Relaxed structures: Pn-3m Cu2O(110) on Fm-3m MgO(100)

2 cells of Cu2O(110) on 6 of MgO(100), with [1-10] along [011]; the film is strained by +4.7% and −1.3% in the plane and −2.8% along its normal. The learned potential PET-MAD placed the film on the substrate, for up to three pairs of terminations. DFT then relaxed up to 6 Å on each side of the interface, with the rest of the substrate held and the rest of the film rigid, and the same atoms of each slab alone.

The strained slab of Pn-3m Cu2O(110) alone (64 Cu and 32 O atoms), relaxed in r2SCAN+rVV10:
96
Lattice="5.9181 0 0 0 8.8772 0 0 0 34.56" pbc="T T F"
Cu 4.456 1.14 6.549
Cu 4.456 5.58 6.552
O 0.015 0.022 6.96
O 2.981 2.261 6.96
O 0.014 4.46 6.961
O 2.981 6.7 6.962
Cu 1.496 3.359 7.119
Cu 1.497 7.799 7.118
Cu 4.457 3.359 7.305
Cu 4.458 7.799 7.308
Cu 0.149 1.105 8.478
Cu 2.848 1.181 8.48
Cu 0.149 5.542 8.48
Cu 2.847 5.62 8.482
O 2.976 0.026 9.933
O 0.021 2.257 9.932
Cu 1.498 3.361 9.935
O 2.975 4.465 9.933
O 0.022 6.696 9.933
Cu 1.5 7.798 9.935
Cu 4.457 3.361 9.966
Cu 4.458 7.8 9.966
Cu 0.019 1.141 11.381
Cu 2.979 1.141 11.382
Cu 0.019 5.579 11.381
Cu 2.979 5.58 11.382
O 0.017 0.018 12.838
O 2.977 2.264 12.839
Cu 1.496 3.359 12.838
Cu 4.456 3.362 12.838
O 0.017 4.457 12.838
O 2.977 6.702 12.839
Cu 1.496 7.798 12.838
Cu 4.456 7.8 12.838
Cu 0.019 1.141 14.295
Cu 2.978 1.141 14.294
Cu 0.019 5.58 14.295
Cu 2.978 5.579 14.294
O 2.977 0.018 15.751
O 0.018 2.264 15.752
Cu 1.496 3.362 15.752
Cu 4.455 3.359 15.751
O 2.977 4.457 15.751
O 0.018 6.702 15.752
Cu 1.496 7.8 15.752
Cu 4.455 7.798 15.751
Cu 0.019 1.141 17.207
Cu 2.979 1.141 17.209
Cu 0.019 5.579 17.207
Cu 2.979 5.58 17.209
O 0.017 0.018 18.665
O 2.977 2.264 18.665
Cu 1.496 3.359 18.664
Cu 4.456 3.362 18.665
O 0.017 4.457 18.665
O 2.977 6.702 18.665
Cu 1.496 7.798 18.664
Cu 4.456 7.8 18.665
Cu 0.019 1.141 20.122
Cu 2.978 1.141 20.121
Cu 0.019 5.58 20.122
Cu 2.978 5.579 20.121
O 2.977 0.018 21.578
O 0.018 2.264 21.579
Cu 1.496 3.362 21.578
Cu 4.455 3.359 21.578
O 2.977 4.457 21.578
O 0.018 6.702 21.579
Cu 1.496 7.8 21.578
Cu 4.455 7.798 21.578
Cu 0.019 1.141 23.034
Cu 2.979 1.141 23.035
Cu 0.019 5.579 23.034
Cu 2.979 5.58 23.035
O 2.977 2.318 24.429
O 2.977 6.756 24.429
O 0.018 0.088 24.533
Cu 1.513 3.443 24.466
Cu 4.444 3.437 24.469
O 0.018 4.526 24.533
Cu 1.513 7.882 24.466
Cu 4.444 7.876 24.469
Cu 2.979 0.992 25.729
Cu 2.979 5.43 25.729
Cu 0.017 1.236 25.996
Cu 0.017 5.674 25.996
Cu 1.427 3.501 27.289
Cu 4.513 3.497 27.293
Cu 1.427 7.939 27.289
Cu 4.513 7.936 27.293
O 2.972 0.064 27.363
O 0.013 2.384 27.411
O 2.972 4.503 27.363
O 0.013 6.822 27.411
Cu 2.965 1.838 28.018
Cu 2.965 6.276 28.018
